Relaxed structures from a DFT study of interstitial C near the interface of SiO2 on 4H-SiC(1-100)

They can include metastable forms and reference structures, such as a clean host or a free molecule. Learned potentials proposed many of the starting structures, and made any amorphous part.

A periodic cell (C81H4O69Si112, charge -4), relaxed in r2SCAN:
266
Lattice="12.3112 0 0 0 10.0772 0 -0.1149 0.7693 25.09" pbc="T T T"
Si 4.463 5.293 0.207
Si 7.543 5.265 0.179
C 1.388 7.179 0.21
C 4.511 7.187 0.211
H 2.957 10.017 0.168
Si 10.634 5.155 0.312
Si 1.392 5.29 0.289
C 10.571 7.046 0.285
C 7.56 7.043 0.383
C 5.99 4.57 1.046
Si 6.01 2.699 1.126
Si 12.194 2.658 1.141
Si 2.943 2.787 1.116
C 9.068 4.549 1.124
C 12.203 4.548 1.148
Si 6.09 7.733 1.117
Si 9.022 7.723 1.139
Si 2.96 7.759 1.128
Si 12.14 7.755 1.112
Si 9.089 2.711 1.207
C 2.939 4.677 1.182
C 2.947 9.63 1.196
C 6.072 9.644 1.19
C 9.097 9.647 1.181
C 12.133 9.638 1.173
Si 1.398 0.193 2.024
Si 4.504 0.198 2.023
C 1.431 2.091 2.012
C 4.459 2.101 2.001
Si 7.572 0.189 2.088
Si 10.617 0.18 2.082
C 7.542 2.091 2.062
C 10.649 2.082 2.06
Si 6.014 5.234 2.867
Si 9.081 5.234 2.894
Si 12.178 5.207 2.925
Si 2.945 5.254 2.944
C 2.94 7.141 2.923
C 6 7.126 2.935
C 12.167 7.108 2.899
C 9.111 7.124 2.954
Si 1.413 2.71 3.802
Si 4.472 2.714 3.79
Si 7.552 2.716 3.816
Si 10.642 2.71 3.82
C 1.406 4.601 3.831
C 4.484 4.602 3.804
C 7.547 4.602 3.797
C 10.63 4.596 3.807
Si 1.396 7.749 3.802
Si 7.557 7.732 3.815
Si 10.634 7.735 3.821
Si 4.485 7.754 3.814
C 1.395 9.639 3.804
C 4.489 9.645 3.808
C 7.567 9.628 3.848
C 10.635 9.627 3.841
Si 2.947 0.187 4.688
Si 6.022 0.189 4.708
Si 9.101 0.184 4.726
Si 12.174 0.187 4.705
C 2.942 2.085 4.69
C 6.011 2.086 4.689
C 9.098 2.084 4.702
C 12.184 2.085 4.696
Si 1.403 5.228 5.608
Si 4.485 5.231 5.582
Si 7.557 5.233 5.58
Si 10.638 5.229 5.586
C 1.403 7.124 5.593
C 4.482 7.125 5.596
C 7.564 7.123 5.603
C 10.647 7.119 5.603
Si 2.939 2.704 6.468
Si 6.015 2.707 6.462
Si 9.103 2.708 6.474
Si 12.18 2.704 6.476
C 2.949 4.596 6.49
C 6.017 4.598 6.467
C 9.103 4.6 6.475
C 12.169 4.595 6.489
Si 2.95 7.745 6.488
Si 6.026 7.75 6.486
Si 9.107 7.748 6.492
Si 12.177 7.746 6.496
C 2.949 9.634 6.457
C 6.025 9.638 6.481
C 9.109 9.636 6.495
C 12.174 9.634 6.468
C 4.48 2.085 7.336
C 7.559 2.083 7.347
Si 1.406 10.249 7.345
C 1.402 2.075 7.351
C 10.639 2.09 7.36
Si 4.478 10.26 7.368
Si 7.568 10.262 7.375
Si 10.653 10.264 7.392
Si 6.018 5.233 8.242
Si 2.958 5.223 8.283
Si 9.111 5.237 8.26
Si 12.165 5.225 8.276
C 2.968 7.109 8.267
C 6.037 7.125 8.26
C 9.115 7.128 8.272
C 12.173 7.11 8.273
Si 1.396 2.696 9.137
Si 4.473 2.705 9.107
Si 7.558 2.705 9.121
Si 10.646 2.709 9.145
C 1.395 4.588 9.143
C 7.557 4.598 9.095
Si 1.418 7.732 9.132
C 1.409 9.583 9.063
C 4.469 9.633 9.129
C 4.51 4.601 9.177
C 10.629 4.606 9.197
Si 4.508 7.756 9.165
Si 7.576 7.758 9.156
Si 10.65 7.769 9.18
C 7.579 9.641 9.152
C 10.681 9.646 9.155
C 2.954 2.07 9.964
C 6.005 2.071 9.961
C 9.098 2.08 9.995
C 12.164 2.099 10.019
Si 2.85 10.255 10.047
Si 6.003 10.259 9.999
Si 9.151 10.27 10.032
Si 0.001 10.282 10.1
Si 7.558 5.239 10.845
Si 1.401 5.218 10.921
C 1.43 7.108 10.907
C 7.589 7.14 10.943
Si 4.538 5.219 11.002
Si 10.65 5.25 11.014
C 4.544 7.134 10.971
C 10.651 7.154 10.993
Si 2.892 2.644 11.743
Si 5.968 2.667 11.717
Si 9.13 2.673 11.767
Si 12.208 2.669 11.835
C 2.932 4.559 11.77
C 9.043 4.559 11.76
Si 2.96 7.75 11.804
Si 12.237 7.784 11.81
C 2.833 9.62 11.806
C 6.003 9.68 11.774
C 9.168 9.693 11.825
C 1.407 10.41 11.785
C 6.124 4.55 11.862
C 12.192 4.597 11.923
Si 6.077 7.813 11.856
Si 9.115 7.824 11.853
C -0.006 9.634 11.861
C 1.408 1.723 12.443
C 7.526 2.112 12.597
Si 7.564 10.326 12.645
C 4.448 2.099 12.667
C 10.644 2.071 12.678
Si 4.406 10.274 12.699
Si 10.769 10.28 12.803
O 8.632 4.951 13.137
O 3.11 6.943 13.252
O 12.221 7.063 13.294
Si 7.095 4.444 13.522
Si 2.93 5.332 13.453
O 6.354 7.5 13.488
O 8.942 7.561 13.485
Si 0.037 5.468 13.605
H 10.638 2.488 13.693
O 7.275 2.83 13.858
H 4.598 9.788 14.078
O 1.508 5.135 14.191
O 7.562 9.733 14.17
Si 4.03 2.853 14.308
O 4.066 4.518 14.275
Si 7.651 8.11 14.329
Si 1.29 1.444 14.368
O 10.766 9.785 14.381
O 2.144 9.999 14.493
O 2.541 2.495 14.767
O 6.598 5.071 14.892
O 11.366 5.141 14.853
O 4.953 2.406 15.554
Si 1.998 9.119 15.826
O 3.006 7.816 15.902
O 7.766 7.851 15.921
O 0.434 8.653 15.947
Si 11.315 9.434 15.875
Si 11.501 4.694 16.403
O 11.11 3.127 16.462
Si 6.338 5.253 16.474
O 5.367 6.551 16.566
O 10.17 8.51 16.558
O 11.418 0.582 16.93
Si 4.551 2.962 17.022
O 0.687 4.884 17.038
O 7.831 5.263 17.035
Si 4.247 7.642 16.955
O 3.199 3.853 17.082
O 2.444 10.066 17.093
Si 8.698 8.34 17.201
O 4.872 9.156 17.151
O 5.709 4.032 17.347
O 10.456 5.494 17.326
Si 11.829 2.034 17.412
O 1.098 2.373 17.586
Si 1.738 3.853 17.742
O 8.078 9.681 17.895
Si 3.85 10.218 17.894
O 4.422 1.659 17.972
Si 9.017 5.556 18.059
O 8.792 7.157 18.35
O 3.619 7.236 18.391
O 11.26 2.284 18.909
O 8.963 4.415 19.219
O 1.982 4.221 19.301
O 3.616 9.703 19.405
Si 8.297 10.205 19.458
O 9.905 9.859 19.569
O 8.118 1.792 19.687
Si 3.845 8.112 19.761
O 0.052 8.419 19.971
Si 8.693 3.22 20.327
O 5.322 7.913 20.26
O 7.3 9.374 20.4
Si 11.459 2.239 20.507
Si 11.136 9.389 20.51
O 2.586 7.661 20.681
Si 1.369 4.415 20.779
O 0.68 5.886 20.822
Si 1.005 7.479 20.933
O 11.813 0.726 20.98
O 0.297 3.238 21.036
O 10.06 2.784 21.092
O 6.973 6.449 21.24
Si 6.631 8.096 21.383
O 7.849 3.99 21.494
O 10.453 8.489 21.61
O 2.539 4.21 21.912
Si 7.863 5.491 22.183
O 9.358 6.181 22.269
O 0.694 7.932 22.457
O 7.968 8.362 22.485
Si 9.441 7.79 22.633
O 5.508 8.265 22.625
O 2.921 9.005 23.182
Si 2.724 4.536 23.484
Si 1.378 8.8 23.624
Si 4.478 8.885 23.646
O 7.364 5.39 23.738
O 0.685 10.295 23.678
O 4.906 10.478 23.748
O 4.052 5.447 23.779
O 7.567 0.862 23.873
O 10.405 0.86 23.862
O 1.402 5.413 23.876
H 10.62 5.454 24.015
O 10.31 8.166 23.979
Si 11.889 1.031 24.546
Si 6.1 1.082 24.581
Si 8.984 1.18 24.606
O 2.799 3.275 24.551
O 5.881 2.699 24.753
O 12.127 2.652 24.75
O 8.999 2.807 24.809

A periodic cell (C81H4O69Si112, charge -4), relaxed in r2SCAN:
266
Lattice="12.3112 0 0 0 10.0772 0 -0.1149 0.7693 25.09" pbc="T T T"
Si 4.484 5.3 0.211
Si 7.559 5.28 0.185
C 1.415 7.196 0.223
C 4.532 7.196 0.225
H 2.991 10.03 0.185
Si 10.661 5.17 0.316
Si 1.417 5.307 0.306
C 10.59 7.06 0.29
C 7.586 7.057 0.396
Si 6.04 2.709 1.14
Si 2.97 2.8 1.13
C 6.013 4.581 1.057
C 9.094 4.562 1.124
Si 6.116 7.743 1.132
Si 2.988 7.771 1.145
Si 12.166 7.771 1.117
Si 9.119 2.725 1.216
Si 12.225 2.674 1.154
C 12.229 4.564 1.158
C 2.966 4.69 1.194
Si 9.049 7.735 1.155
C 2.98 9.642 1.213
C 6.101 9.655 1.207
C 9.129 9.659 1.195
C 12.166 9.654 1.184
Si 1.432 0.207 2.04
Si 4.535 0.211 2.043
C 1.462 2.105 2.027
C 4.489 2.114 2.015
Si 7.605 0.201 2.102
Si 10.652 0.195 2.093
C 7.576 2.103 2.075
C 10.681 2.097 2.069
Si 6.048 5.246 2.881
Si 9.116 5.247 2.901
Si 12.214 5.222 2.937
C 12.205 7.122 2.905
C 2.978 7.154 2.938
Si 2.982 5.267 2.958
C 6.034 7.138 2.951
C 9.145 7.137 2.965
Si 1.451 2.725 3.818
Si 4.51 2.728 3.807
Si 7.593 2.729 3.83
Si 10.682 2.725 3.829
C 1.445 4.615 3.843
C 4.521 4.616 3.821
C 7.586 4.615 3.808
C 10.667 4.61 3.814
Si 7.593 7.744 3.831
Si 10.674 7.748 3.826
Si 1.437 7.761 3.818
Si 4.522 7.766 3.836
C 1.436 9.652 3.822
C 4.526 9.659 3.829
C 7.609 9.641 3.862
C 10.68 9.64 3.851
Si 2.984 0.2 4.714
Si 6.065 0.201 4.721
Si 9.149 0.197 4.733
Si 12.218 0.201 4.72
C 2.98 2.098 4.708
C 6.054 2.099 4.7
C 9.145 2.097 4.718
C 12.222 2.099 4.709
Si 1.45 5.243 5.624
Si 4.529 5.246 5.603
Si 7.603 5.246 5.595
Si 10.686 5.244 5.593
C 1.454 7.138 5.609
C 4.526 7.14 5.62
C 7.606 7.137 5.621
C 10.694 7.133 5.6
Si 2.986 2.722 6.486
Si 6.07 2.724 6.472
Si 9.161 2.723 6.493
Si 12.226 2.723 6.488
C 2.997 4.613 6.511
C 6.066 4.613 6.484
C 9.154 4.611 6.483
C 12.215 4.61 6.499
Si 2.998 7.755 6.527
Si 6.068 7.759 6.518
Si 9.161 7.757 6.494
Si 12.223 7.756 6.502
C 2.992 9.647 6.491
C 6.079 9.649 6.492
C 9.169 9.648 6.497
C 12.226 9.646 6.486
C 4.537 2.098 7.341
C 1.442 2.09 7.362
C 7.618 2.097 7.354
C 10.702 2.102 7.398
Si 1.448 10.27 7.383
Si 4.539 10.27 7.378
Si 7.631 10.277 7.368
Si 10.706 10.278 7.397
Si 3.006 5.246 8.315
Si 9.17 5.246 8.267
Si 12.229 5.249 8.29
Si 6.07 5.25 8.267
C 3.016 7.134 8.311
C 6.082 7.139 8.301
C 9.176 7.136 8.265
C 12.229 7.136 8.261
Si 1.449 2.713 9.139
Si 4.546 2.734 9.103
Si 7.627 2.727 9.127
C 7.619 4.613 9.105
C 1.448 9.636 9.137
C 4.564 9.631 9.137
C 7.66 9.65 9.125
Si 10.721 2.727 9.194
C 1.447 4.59 9.156
C 4.564 4.629 9.208
C 10.691 4.617 9.207
Si 1.463 7.734 9.217
Si 7.647 7.764 9.161
Si 10.708 7.754 9.186
C 10.723 9.649 9.169
Si 4.551 7.748 9.266
C 3.011 2.053 9.91
C 6.077 2.095 9.957
C 9.164 2.092 10.02
Si 3.004 10.222 10.001
Si 6.117 10.286 9.987
Si 9.192 10.284 10.045
C 12.261 2.104 10.12
Si 12.26 10.269 10.092
Si 1.443 5.291 10.928
Si 7.622 5.257 10.857
C 1.386 7.09 10.889
C 7.697 7.151 10.933
Si 10.698 5.275 11.016
C 10.688 7.16 10.988
Si 4.596 5.272 11.062
C 4.665 7.157 11.09
Si 3.014 2.68 11.619
Si 6.052 2.685 11.721
C 3.028 9.649 11.732
C 6.192 9.72 11.722
Si 9.195 2.693 11.796
C 2.985 4.55 11.752
C 9.102 4.569 11.769
Si -0.012 7.739 11.793
C 9.226 9.705 11.832
Si -0.034 2.76 11.949
C 6.189 4.557 11.876
C 12.216 4.638 11.934
Si 6.218 7.838 11.862
Si 9.199 7.828 11.857
C -0.039 9.621 11.875
Si 3.601 8.017 12.513
C 4.521 2.083 12.589
C 7.598 2.124 12.632
Si 4.589 10.266 12.626
C 1.591 2.036 12.67
C 10.712 2.081 12.726
Si 1.56 10.212 12.682
Si 7.656 10.338 12.656
Si 10.772 10.282 12.795
O 8.691 4.959 13.148
O 12.227 7.085 13.318
O 3.149 6.728 13.406
O 6.59 7.395 13.436
Si 7.149 4.456 13.519
Si 2.889 5.17 13.485
O 9.119 7.586 13.507
Si 0.025 5.489 13.609
H 10.636 2.473 13.75
C 4.326 9.031 13.85
O 7.321 2.844 13.889
O 2.136 2.427 13.994
Si 3.781 2.681 14.137
O 1.453 5.051 14.223
O 1.55 9.708 14.232
O 7.659 9.705 14.172
Si 7.784 8.079 14.322
O 3.962 4.305 14.358
O 10.857 9.836 14.384
H 5.025 8.715 14.606
O 11.313 5.142 14.825
O 6.673 5.094 14.89
O 4.301 2.015 15.493
Si 1.859 8.989 15.655
O 7.758 7.795 15.919
Si 11.276 9.384 15.889
O 2.77 7.659 15.966
O 0.327 8.526 16.029
O 11.081 3.077 16.394
Si 11.366 4.676 16.365
Si 6.167 5.15 16.411
O 5.149 6.402 16.461
O 10.085 8.562 16.579
O 2.393 10.115 16.724
O 11.499 0.594 16.844
Si 4.269 2.808 16.901
Si 4.077 7.508 16.929
O 3.009 3.82 17.023
O 5.543 3.772 16.988
O 0.498 4.899 17.118
O 4.718 9.02 17.099
O 10.187 5.402 17.175
Si 8.624 8.327 17.221
O 7.491 5.245 17.292
Si 11.743 2.034 17.439
O 0.995 2.389 17.66
Si 3.679 10.134 17.729
Si 1.599 3.89 17.781
O 4.242 1.573 17.949
O 7.994 9.668 17.908
Si 8.848 5.528 18.074
O 3.588 7.078 18.414
O 8.746 7.142 18.357
O 11.106 2.265 18.903
O 8.938 4.405 19.247
O 3.324 9.582 19.209
O 1.93 4.282 19.313
O 9.856 9.838 19.547
Si 8.247 10.203 19.462
O 8.076 1.788 19.704
Si 3.748 8.07 19.712
O -0.003 8.398 19.987
O 5.227 8.023 20.256
Si 8.641 3.218 20.354
O 7.26 9.382 20.416
Si 11.386 2.235 20.502
Si 11.084 9.38 20.505
O 2.531 7.61 20.687
Si 1.316 4.424 20.802
O 0.6 5.878 20.885
O 11.763 0.723 20.952
O 0.248 3.227 20.986
Si 0.951 7.47 20.961
O 10.006 2.78 21.126
O 6.911 6.466 21.214
Si 6.573 8.113 21.377
O 7.789 4.006 21.502
O 10.399 8.515 21.626
O 2.49 4.2 21.927
Si 7.809 5.518 22.175
O 9.311 6.195 22.257
O 0.672 7.96 22.479
O 7.918 8.36 22.49
Si 9.395 7.8 22.648
O 5.476 8.236 22.634
O 2.929 9.018 23.187
Si 2.725 4.543 23.495
Si 1.389 8.816 23.636
O 7.333 5.423 23.737
Si 4.481 8.89 23.663
O 0.709 10.317 23.686
O 4.059 5.45 23.782
O 4.939 10.476 23.757
O 7.596 0.869 23.888
O 10.434 0.873 23.877
O 1.415 5.432 23.891
H 10.649 5.477 24.015
O 10.283 8.171 23.985
Si 6.128 1.087 24.596
Si 11.917 1.051 24.561
Si 9.013 1.191 24.62
O 2.812 3.285 24.564
O 5.907 2.704 24.767
O 12.156 2.672 24.761
O 9.027 2.819 24.818

A periodic cell (C81H4O69Si112, charge -4), relaxed in r2SCAN:
266
Lattice="12.3112 0 0 0 10.0772 0 -0.1149 0.7693 25.09" pbc="T T T"
Si 4.495 5.298 0.205
Si 7.574 5.275 0.187
C 1.426 7.198 0.216
C 4.546 7.195 0.217
H 3.001 10.028 0.172
Si 10.676 5.169 0.312
Si 1.428 5.309 0.303
C 10.605 7.058 0.281
C 7.601 7.052 0.391
Si 6.054 2.707 1.129
Si 12.236 2.675 1.15
Si 2.982 2.8 1.123
C 6.026 4.579 1.052
C 9.11 4.56 1.12
Si 6.131 7.742 1.123
Si 9.065 7.734 1.145
Si 3 7.772 1.137
Si 12.177 7.772 1.111
Si 9.133 2.723 1.205
C 12.242 4.565 1.158
C 2.978 4.69 1.188
C 2.992 9.643 1.2
C 6.117 9.653 1.193
C 9.143 9.657 1.178
C 12.175 9.655 1.175
Si 1.442 0.207 2.027
Si 4.55 0.211 2.027
C 1.473 2.105 2.019
C 4.502 2.113 2.003
Si 7.624 0.2 2.087
Si 10.659 0.194 2.084
C 7.592 2.102 2.063
C 10.69 2.096 2.064
Si 6.062 5.245 2.875
Si 9.132 5.246 2.895
Si 12.225 5.223 2.935
C 6.051 7.137 2.942
C 12.215 7.123 2.902
C 2.989 7.155 2.932
Si 2.994 5.268 2.953
C 9.165 7.135 2.957
Si 1.461 2.726 3.81
Si 4.525 2.728 3.795
Si 7.611 2.728 3.818
Si 10.69 2.725 3.825
C 1.456 4.617 3.84
C 4.535 4.616 3.812
C 7.603 4.614 3.799
C 10.679 4.611 3.815
Si 7.614 7.743 3.819
Si 10.688 7.748 3.829
Si 1.446 7.764 3.81
Si 4.537 7.767 3.823
C 7.631 9.639 3.845
C 10.683 9.639 3.841
C 1.444 9.654 3.807
C 4.542 9.66 3.811
Si 2.997 0.203 4.688
Si 6.089 0.202 4.695
Si 9.159 0.195 4.738
Si 12.219 0.203 4.7
C 2.993 2.1 4.692
C 6.074 2.099 4.681
C 9.156 2.096 4.721
C 12.228 2.102 4.698
Si 1.461 5.244 5.621
Si 4.546 5.244 5.594
Si 7.623 5.244 5.587
Si 10.697 5.243 5.598
C 1.463 7.14 5.604
C 4.543 7.141 5.607
C 7.633 7.133 5.606
C 10.711 7.132 5.613
Si 3 2.721 6.472
Si 6.091 2.722 6.452
Si 9.171 2.718 6.503
Si 12.231 2.727 6.477
C 3.01 4.613 6.501
C 6.087 4.611 6.469
C 9.168 4.608 6.491
C 12.226 4.616 6.503
Si 3.01 7.763 6.503
Si 6.096 7.758 6.489
Si 9.174 7.755 6.504
Si 12.24 7.759 6.513
C 6.112 9.646 6.455
C 9.177 9.646 6.515
C 12.218 9.646 6.457
C 3.004 9.655 6.458
C 1.441 2.103 7.337
C 4.566 2.098 7.306
Si 1.435 10.278 7.322
Si 4.576 10.275 7.315
C 7.624 2.091 7.365
C 10.715 2.1 7.405
Si 7.633 10.272 7.387
Si 10.722 10.276 7.411
Si 6.096 5.245 8.249
Si 3.024 5.242 8.301
Si 9.183 5.236 8.282
Si 12.235 5.25 8.3
C 3.032 7.132 8.285
C 6.12 7.131 8.262
C 9.192 7.133 8.284
C 12.252 7.134 8.304
C 1.432 9.621 9.039
C 4.601 9.612 9.044
Si 7.626 2.708 9.147
Si 1.459 2.754 9.12
Si 4.566 2.754 9.069
C 7.629 4.597 9.111
Si 10.74 2.714 9.209
C 1.455 4.633 9.163
C 4.592 4.631 9.173
C 10.706 4.608 9.225
Si 4.588 7.743 9.177
Si 1.504 7.758 9.194
Si 7.651 7.759 9.17
Si 10.722 7.764 9.204
C 7.645 9.646 9.168
C 10.755 9.653 9.198
Si 3.014 10.302 9.735
C 3.024 2.114 9.761
C 6.063 2.081 9.983
C 9.174 2.081 10.032
Si 6.063 10.271 10.031
C -0.016 2.11 10.132
Si 0.024 10.277 10.135
Si 9.205 10.274 10.058
Si 7.622 5.225 10.866
Si 1.531 5.223 10.973
Si 4.581 5.199 11.032
Si 10.724 5.255 11.04
C 4.647 7.133 10.975
C 7.676 7.125 10.95
C 10.723 7.15 11.008
C 1.548 7.162 10.998
C 2.88 10.247 11.429
Si 3.014 2.019 11.61
Si 6.017 2.653 11.761
Si 9.202 2.677 11.809
C 3.027 4.556 11.779
C 9.114 4.556 11.781
Si -0.011 7.775 11.85
Si 6.168 7.8 11.848
C 6.134 9.663 11.803
C 9.229 9.684 11.843
C 6.187 4.535 11.886
Si 9.185 7.806 11.877
Si 0.012 2.743 11.974
C -0.047 4.648 11.955
Si 3.149 7.64 12.009
C -0.006 9.618 11.954
C 7.596 2.105 12.641
C 3.169 9.35 12.597
C 4.552 2.004 12.714
C 10.724 2.074 12.732
Si 7.665 10.315 12.678
C 1.574 2.044 12.826
Si 10.772 10.27 12.821
Si 1.558 10.212 12.925
Si 4.749 10.21 13.001
O 8.69 4.932 13.157
O 3.409 6.78 13.389
O 12.23 7.104 13.351
Si 7.146 4.434 13.534
Si 2.99 5.223 13.474
O 6.414 7.493 13.482
O 9.005 7.529 13.511
Si 0.089 5.505 13.634
H 10.653 2.472 13.754
O 7.327 2.825 13.907
O 2.086 2.656 14.043
Si 3.743 2.768 14.145
O 1.553 5.246 14.241
O 7.714 9.701 14.198
Si 7.696 8.074 14.341
O 4.036 4.367 14.394
O 10.818 9.789 14.403
H 5.254 9.992 14.372
O 1.394 9.94 14.577
O 11.36 5.114 14.817
O 6.703 5.123 14.897
O 4.154 2.041 15.525
O 2.787 7.823 15.872
O 7.666 7.788 15.938
Si 1.701 9.051 15.879
Si 11.204 9.367 15.923
O 0.211 8.445 16.173
O 11.022 3.079 16.402
Si 11.304 4.677 16.365
Si 6.101 5.2 16.39
O 5.106 6.482 16.416
O 9.983 8.58 16.586
O 11.457 0.595 16.846
Si 4.174 2.866 16.907
O 5.458 3.822 16.944
Si 4.06 7.62 16.882
O 2.939 3.909 17.028
O 10.073 5.399 17.1
O 4.676 9.142 17.084
O 2.24 10.058 17.052
O 0.404 4.928 17.167
Si 8.539 8.32 17.237
O 7.38 5.274 17.344
Si 11.708 2.038 17.432
O 0.957 2.417 17.63
Si 1.533 3.925 17.789
O 7.922 9.66 17.932
Si 3.653 10.192 17.855
O 4.153 1.66 17.995
Si 8.775 5.522 18.066
O 8.698 7.136 18.369
O 3.531 7.193 18.353
O 11.095 2.26 18.907
O 8.907 4.386 19.227
O 1.883 4.286 19.324
O 3.474 9.641 19.362
O 9.825 9.821 19.548
Si 8.214 10.189 19.479
O 8.051 1.773 19.713
Si 3.772 8.065 19.728
O -0.006 8.395 19.975
O 5.254 7.896 20.237
Si 8.625 3.204 20.348
O 7.229 9.368 20.436
Si 11.373 2.224 20.505
Si 11.069 9.365 20.493
O 2.529 7.591 20.666
Si 1.29 4.421 20.819
O 11.744 0.709 20.945
O 0.58 5.879 20.906
O 0.229 3.217 21.007
Si 0.948 7.469 20.954
O 9.991 2.771 21.12
O 6.934 6.43 21.225
Si 6.579 8.07 21.375
O 7.789 3.982 21.511
O 10.398 8.485 21.61
O 2.48 4.197 21.926
Si 7.828 5.489 22.188
O 9.33 6.166 22.269
O 0.68 7.974 22.468
O 7.925 8.328 22.491
Si 9.404 7.776 22.645
O 5.47 8.227 22.612
O 2.94 9.017 23.18
Si 2.73 4.543 23.491
Si 1.4 8.82 23.629
O 7.348 5.401 23.747
Si 4.492 8.887 23.654
O 0.726 10.324 23.681
O 4.957 10.47 23.744
O 4.066 5.448 23.775
O 7.612 0.869 23.872
O 10.449 0.873 23.861
O 1.422 5.435 23.889
H 10.67 5.47 24.014
O 10.298 8.164 23.974
Si 6.144 1.085 24.582
Si 11.929 1.053 24.552
Si 9.028 1.19 24.605
O 2.819 3.285 24.558
O 5.922 2.702 24.757
O 12.164 2.674 24.756
O 9.043 2.818 24.806
